Relaxed crystal structures

Cu6TaNbTe8 (P-4m2), relaxed in r2SCAN:
{"group": "P-4m2", "cell": {"a": 8.429, "c": 5.961}, "sites": [["Cu", "1a", 0, 0, 0], ["Cu", "1b", 0.5, 0.5, 0], ["Cu", "4i", 0.2503, 0.2503, 0.5], ["Ta", "1c", 0.5, 0.5, 0.5], ["Nb", "1d", 0, 0, 0.5], ["Te", "4j", 0.2566, 0, 0.2435], ["Te", "4k", 0.2435, 0.5, 0.2433]]}

BaTa2Nb2O6 (P4/mmm), relaxed in r2SCAN:
{"group": "P4/mmm", "cell": {"a": 4.177, "c": 8.211}, "sites": [["Ba", "1a", 0, 0, 0], ["Ta", "2h", 0.5, 0.5, 0.2539], ["Nb", "2e", 0, 0.5, 0.5], ["O", "1b", 0, 0, 0.5], ["O", "1c", 0.5, 0.5, 0], ["O", "4i", 0, 0.5, 0.2397]]}
